Relaxed structures from a DFT study of the reaction SiH2Cl2(g) → SiH2Cl* + Cl* (dissociative adsorption) at the two atoms of one dimer (bare Si and bare Si) on otherwise H-covered Si(001)-2×1, with one Ge atom in the nearest like top site that isn't bonded to the site

They can include metastable forms and reference structures, such as a clean host or a free molecule. Learned potentials proposed many of the starting structures, and made any amorphous part.

A slab (Cl2GeH48Si112), relaxed in r2SCAN+rVV10 with the first 64 atoms held:
163
Lattice="15.3748 0 0 0 15.3748 0 0 0 27.5" pbc="T T F"
H 1.922 0.789 6
H 5.766 0.789 6
H 9.609 0.789 6
H 13.453 0.789 6
H 1.922 3.055 6
H 5.766 3.055 6
H 9.609 3.055 6
H 13.453 3.055 6
H 1.922 4.633 6
H 5.766 4.633 6
H 9.609 4.633 6
H 13.453 4.633 6
H 1.922 6.899 6
H 5.766 6.899 6
H 9.609 6.899 6
H 13.453 6.899 6
H 1.922 8.476 6
H 5.766 8.476 6
H 9.609 8.476 6
H 13.453 8.476 6
H 1.922 10.742 6
H 5.766 10.742 6
H 9.609 10.742 6
H 13.453 10.742 6
H 1.922 12.32 6
H 5.766 12.32 6
H 9.609 12.32 6
H 13.453 12.32 6
H 1.922 14.586 6
H 5.766 14.586 6
H 9.609 14.586 6
H 13.453 14.586 6
Si 1.922 1.922 6.968
Si 5.766 1.922 6.968
Si 9.609 1.922 6.968
Si 13.453 1.922 6.968
Si 1.922 5.766 6.968
Si 5.766 5.766 6.968
Si 9.609 5.766 6.968
Si 13.453 5.766 6.968
Si 1.922 9.609 6.968
Si 5.766 9.609 6.968
Si 9.609 9.609 6.968
Si 13.453 9.609 6.968
Si 1.922 13.453 6.968
Si 5.766 13.453 6.968
Si 9.609 13.453 6.968
Si 13.453 13.453 6.968
Si 0 1.922 8.327
Si 3.844 1.922 8.327
Si 7.687 1.922 8.327
Si 11.531 1.922 8.327
Si 0 5.766 8.327
Si 3.844 5.766 8.327
Si 7.687 5.766 8.327
Si 11.531 5.766 8.327
Si 0 9.609 8.327
Si 3.844 9.609 8.327
Si 7.687 9.609 8.327
Si 11.531 9.609 8.327
Si 0 13.453 8.327
Si 3.844 13.453 8.327
Si 7.687 13.453 8.327
Si 11.531 13.453 8.327
Si 3.873 0 9.682
Si 7.653 0.001 9.684
Si 11.563 0 9.684
Si 15.341 0 9.685
Si 3.88 3.845 9.688
Si 7.65 3.842 9.68
Si 11.568 3.841 9.68
Si 15.344 3.843 9.684
Si 3.877 7.688 9.685
Si 7.65 7.688 9.686
Si 11.556 7.688 9.688
Si 15.342 7.688 9.685
Si 3.882 11.529 9.687
Si 7.656 11.531 9.683
Si 11.573 11.533 9.678
Si 15.346 11.531 9.684
Si 9.609 3.827 10.94
Si 9.62 11.538 10.943
Si 1.92 0 10.959
Si 9.608 0.001 10.957
Si 1.923 3.845 10.96
Si 1.921 7.687 10.961
Si 9.601 7.686 10.967
Si 1.925 11.531 10.959
Si 5.761 0 11.121
Si 13.451 0.001 11.126
Si 5.77 3.85 11.136
Si 13.454 3.842 11.125
Si 5.762 7.689 11.132
Si 13.449 7.689 11.123
Si 5.771 11.525 11.133
Si 13.456 11.534 11.125
Si 1.919 1.923 12.275
Si 9.603 1.92 12.275
Si 9.57 5.744 12.26
Si 1.919 5.766 12.278
Si 1.925 9.61 12.276
Si 9.579 9.622 12.275
Si 1.921 13.453 12.275
Si 9.603 13.453 12.265
Si 5.76 1.919 12.524
Si 13.45 1.922 12.531
Si 5.775 5.773 12.543
Si 13.459 5.769 12.521
Si 5.78 9.605 12.545
Si 13.461 9.609 12.527
Si 5.761 13.454 12.523
Si 13.453 13.453 12.529
Si 11.418 5.72 13.739
Si 0.107 1.923 13.769
Si 3.732 1.923 13.769
Si 7.787 1.904 13.761
Si 11.416 1.925 13.77
Si 0.107 5.766 13.777
Si 3.736 5.767 13.768
Si 7.802 5.841 13.797
Si 0.114 9.61 13.775
Si 3.739 9.609 13.769
Si 7.806 9.562 13.806
Si 11.43 9.657 13.771
Si 7.79 13.447 13.758
Si 0.109 13.453 13.77
Si 3.733 13.453 13.768
Si 11.414 13.461 13.758
Si 10.456 7.682 14.542
Si 0.716 0.001 14.989
Si 3.125 0.001 14.988
Si 10.803 0.001 14.986
Si 0.716 3.843 14.993
Si 3.125 3.846 14.989
Si 10.806 3.836 15.003
Ge 8.362 3.857 15.018
Si 0.729 7.688 14.99
Si 3.133 7.688 14.987
Si 0.721 11.534 14.992
Si 3.129 11.531 14.989
Si 8.366 11.524 14.983
Si 10.77 11.561 14.989
Si 8.395 15.364 14.981
Si 8.25 7.695 15.216
H 13.427 9.54 16.204
H 0.18 0 16.382
H 3.659 0.001 16.382
H 0.179 3.842 16.386
H 3.66 3.844 16.383
H 11.378 3.868 16.381
H 0.215 7.69 16.391
H 3.662 7.688 16.383
H 0.183 11.531 16.386
H 3.662 11.533 16.384
H 7.853 11.55 16.386
H 11.326 11.566 16.374
H 7.859 15.363 16.375
H 11.341 15.367 16.379
H 7.832 3.832 16.46
Cl 12.591 6.939 17.108
Si 12.914 8.939 17.45
H 11.636 9.52 17.891
Cl 14.305 9.178 18.916

A slab (Cl2GeH48Si112), relaxed in r2SCAN+rVV10 with the first 64 atoms held:
163
Lattice="15.3748 0 0 0 15.3748 0 0 0 27.5" pbc="T T F"
H 1.922 0.789 6
H 5.766 0.789 6
H 9.609 0.789 6
H 13.453 0.789 6
H 1.922 3.055 6
H 5.766 3.055 6
H 9.609 3.055 6
H 13.453 3.055 6
H 1.922 4.633 6
H 5.766 4.633 6
H 9.609 4.633 6
H 13.453 4.633 6
H 1.922 6.899 6
H 5.766 6.899 6
H 9.609 6.899 6
H 13.453 6.899 6
H 1.922 8.476 6
H 5.766 8.476 6
H 9.609 8.476 6
H 13.453 8.476 6
H 1.922 10.742 6
H 5.766 10.742 6
H 9.609 10.742 6
H 13.453 10.742 6
H 1.922 12.32 6
H 5.766 12.32 6
H 9.609 12.32 6
H 13.453 12.32 6
H 1.922 14.586 6
H 5.766 14.586 6
H 9.609 14.586 6
H 13.453 14.586 6
Si 1.922 1.922 6.968
Si 5.766 1.922 6.968
Si 9.609 1.922 6.968
Si 13.453 1.922 6.968
Si 1.922 5.766 6.968
Si 5.766 5.766 6.968
Si 9.609 5.766 6.968
Si 13.453 5.766 6.968
Si 1.922 9.609 6.968
Si 5.766 9.609 6.968
Si 9.609 9.609 6.968
Si 13.453 9.609 6.968
Si 1.922 13.453 6.968
Si 5.766 13.453 6.968
Si 9.609 13.453 6.968
Si 13.453 13.453 6.968
Si 0 1.922 8.327
Si 3.844 1.922 8.327
Si 7.687 1.922 8.327
Si 11.531 1.922 8.327
Si 0 5.766 8.327
Si 3.844 5.766 8.327
Si 7.687 5.766 8.327
Si 11.531 5.766 8.327
Si 0 9.609 8.327
Si 3.844 9.609 8.327
Si 7.687 9.609 8.327
Si 11.531 9.609 8.327
Si 0 13.453 8.327
Si 3.844 13.453 8.327
Si 7.687 13.453 8.327
Si 11.531 13.453 8.327
Si 3.874 0 9.683
Si 7.653 0.001 9.683
Si 11.563 0 9.684
Si 15.341 0 9.685
Si 3.88 3.846 9.689
Si 7.65 3.842 9.68
Si 11.568 3.841 9.68
Si 15.344 3.843 9.684
Si 3.877 7.688 9.686
Si 7.65 7.688 9.687
Si 11.555 7.688 9.688
Si 15.342 7.688 9.685
Si 3.883 11.529 9.687
Si 7.656 11.531 9.683
Si 11.572 11.533 9.678
Si 15.346 11.531 9.684
Si 9.609 3.826 10.94
Si 9.62 11.538 10.943
Si 1.92 0.001 10.96
Si 9.607 0 10.957
Si 1.922 3.846 10.961
Si 1.921 7.687 10.96
Si 9.602 7.686 10.969
Si 1.926 11.533 10.958
Si 5.761 -0.001 11.122
Si 13.451 0.001 11.126
Si 5.77 3.849 11.135
Si 13.454 3.842 11.125
Si 5.762 7.69 11.134
Si 13.449 7.688 11.122
Si 5.772 11.525 11.133
Si 13.457 11.534 11.124
Si 1.919 1.924 12.276
Si 9.602 1.919 12.273
Si 9.571 5.742 12.26
Si 1.917 5.767 12.28
Si 1.926 9.611 12.274
Si 9.581 9.623 12.275
Si 1.921 13.453 12.275
Si 9.604 13.452 12.266
Si 5.76 1.919 12.524
Si 13.449 1.922 12.531
Si 5.776 5.773 12.543
Si 13.457 5.769 12.522
Si 5.783 9.607 12.545
Si 13.46 9.609 12.524
Si 5.764 13.453 12.525
Si 13.452 13.454 12.528
Si 11.418 5.718 13.743
Si 0.106 1.924 13.77
Si 3.732 1.924 13.768
Si 7.787 1.902 13.76
Si 11.415 1.922 13.768
Si 0.104 5.766 13.78
Si 3.736 5.766 13.767
Si 7.803 5.838 13.795
Si 0.113 9.613 13.769
Si 3.741 9.611 13.766
Si 7.81 9.565 13.808
Si 11.432 9.657 13.772
Si 7.793 13.444 13.762
Si 0.108 13.455 13.769
Si 3.734 13.454 13.768
Si 11.414 13.458 13.758
Si 10.461 7.684 14.542
Si 0.717 0.002 14.989
Si 3.125 0.001 14.988
Si 10.804 -0.001 14.985
Si 0.716 3.843 14.995
Si 3.125 3.846 14.989
Si 10.805 3.832 15.002
Ge 8.361 3.855 15.018
Si 0.733 7.693 14.982
Si 3.134 7.69 14.983
Si 0.721 11.534 14.989
Si 3.129 11.531 14.988
Si 8.375 11.523 14.99
Si 10.781 11.559 14.996
Si 8.397 15.363 14.982
Si 8.256 7.693 15.205
H 13.339 9.374 16.323
H 0.18 0 16.383
H 3.66 0.001 16.382
H 0.179 3.842 16.388
H 3.661 3.845 16.383
H 11.374 3.856 16.38
H 0.235 7.709 16.391
H 3.658 7.691 16.38
H 0.182 11.527 16.383
H 3.661 11.532 16.383
H 7.858 11.549 16.39
H 11.348 11.565 16.374
H 7.86 15.364 16.375
H 11.343 15.368 16.377
H 7.832 3.829 16.459
Cl 12.805 6.645 17.078
Si 13.081 8.618 17.564
Cl 11.362 9.314 18.41
H 14.177 8.716 18.541

A slab (Cl2GeH48Si112), relaxed in r2SCAN+rVV10 with the first 64 atoms held:
163
Lattice="15.3748 0 0 0 15.3748 0 0 0 27.5" pbc="T T F"
H 1.922 0.789 6
H 5.766 0.789 6
H 9.609 0.789 6
H 13.453 0.789 6
H 1.922 3.055 6
H 5.766 3.055 6
H 9.609 3.055 6
H 13.453 3.055 6
H 1.922 4.633 6
H 5.766 4.633 6
H 9.609 4.633 6
H 13.453 4.633 6
H 1.922 6.899 6
H 5.766 6.899 6
H 9.609 6.899 6
H 13.453 6.899 6
H 1.922 8.476 6
H 5.766 8.476 6
H 9.609 8.476 6
H 13.453 8.476 6
H 1.922 10.742 6
H 5.766 10.742 6
H 9.609 10.742 6
H 13.453 10.742 6
H 1.922 12.32 6
H 5.766 12.32 6
H 9.609 12.32 6
H 13.453 12.32 6
H 1.922 14.586 6
H 5.766 14.586 6
H 9.609 14.586 6
H 13.453 14.586 6
Si 1.922 1.922 6.968
Si 5.766 1.922 6.968
Si 9.609 1.922 6.968
Si 13.453 1.922 6.968
Si 1.922 5.766 6.968
Si 5.766 5.766 6.968
Si 9.609 5.766 6.968
Si 13.453 5.766 6.968
Si 1.922 9.609 6.968
Si 5.766 9.609 6.968
Si 9.609 9.609 6.968
Si 13.453 9.609 6.968
Si 1.922 13.453 6.968
Si 5.766 13.453 6.968
Si 9.609 13.453 6.968
Si 13.453 13.453 6.968
Si 0 1.922 8.327
Si 3.844 1.922 8.327
Si 7.687 1.922 8.327
Si 11.531 1.922 8.327
Si 0 5.766 8.327
Si 3.844 5.766 8.327
Si 7.687 5.766 8.327
Si 11.531 5.766 8.327
Si 0 9.609 8.327
Si 3.844 9.609 8.327
Si 7.687 9.609 8.327
Si 11.531 9.609 8.327
Si 0 13.453 8.327
Si 3.844 13.453 8.327
Si 7.687 13.453 8.327
Si 11.531 13.453 8.327
Si 3.873 -0.001 9.681
Si 7.654 0 9.684
Si 11.564 -0.001 9.683
Si 15.34 0 9.685
Si 3.882 3.846 9.688
Si 7.654 3.844 9.684
Si 11.569 3.842 9.679
Si 15.345 3.844 9.685
Si 3.877 7.687 9.685
Si 7.65 7.687 9.688
Si 11.554 7.687 9.689
Si 15.341 7.687 9.685
Si 3.88 11.53 9.685
Si 7.653 11.532 9.681
Si 11.572 11.534 9.675
Si 15.346 11.532 9.683
Si 9.615 3.834 10.947
Si 9.618 11.544 10.936
Si 1.921 0.001 10.958
Si 1.925 3.845 10.96
Si 1.921 7.687 10.96
Si 9.601 7.684 10.974
Si 1.924 11.531 10.958
Si 9.611 15.373 10.957
Si 5.76 -0.001 11.12
Si 13.45 -0.001 11.127
Si 13.454 3.84 11.124
Si 5.77 3.851 11.137
Si 5.761 7.687 11.134
Si 13.446 7.687 11.123
Si 5.767 11.526 11.131
Si 13.456 11.536 11.122
Si 1.921 1.923 12.275
Si 9.608 1.919 12.269
Si 9.574 5.747 12.283
Si 1.924 5.766 12.279
Si 1.922 9.61 12.274
Si 9.58 9.63 12.263
Si 1.92 13.453 12.274
Si 9.606 13.451 12.269
Si 5.76 1.918 12.521
Si 13.45 1.921 12.531
Si 5.772 5.772 12.549
Si 13.458 5.765 12.524
Si 5.77 9.607 12.54
Si 13.46 9.611 12.52
Si 5.761 13.453 12.522
Si 13.45 13.452 12.531
Si 7.79 1.9 13.748
Si 0.108 1.922 13.768
Si 3.733 1.922 13.768
Si 11.416 1.919 13.769
Si 11.431 5.713 13.773
Si 0.109 5.765 13.771
Si 3.734 5.769 13.777
Si 7.795 5.826 13.811
Si 0.11 9.611 13.769
Si 3.733 9.608 13.77
Si 7.801 9.578 13.787
Si 11.429 9.662 13.758
Si 7.79 13.447 13.759
Si 0.108 13.454 13.768
Si 3.732 13.453 13.767
Si 11.414 13.453 13.768
Si 10.468 7.691 14.533
Si 0.717 0 14.988
Si 3.125 0 14.987
Si 0.717 3.842 14.989
Si 3.126 3.844 14.991
Ge 8.357 3.837 15.026
Si 10.801 3.818 15.016
Si 0.711 7.689 14.988
Si 3.119 7.691 14.994
Si 0.717 11.533 14.988
Si 3.125 11.531 14.987
Si 8.368 11.525 14.983
Si 10.772 11.549 15.001
Si 8.394 15.365 14.977
Si 10.802 15.372 14.987
Si 8.263 7.711 15.17
H 0.18 -0.001 16.381
H 3.66 -0.001 16.381
H 0.178 3.842 16.382
H 3.655 3.836 16.387
H 11.37 3.833 16.395
H 0.17 7.69 16.38
H 3.642 7.701 16.391
H 0.179 11.531 16.381
H 3.657 11.535 16.382
H 7.845 11.542 16.382
H 11.324 11.526 16.387
H 7.854 15.371 16.369
H 11.337 15.371 16.381
H 7.82 3.76 16.458
Cl 5.982 5.917 17.782
Cl 9.286 5.765 18.413
H 7.674 8.157 18.454
Si 7.537 6.741 18.826
H 7.253 6.55 20.259
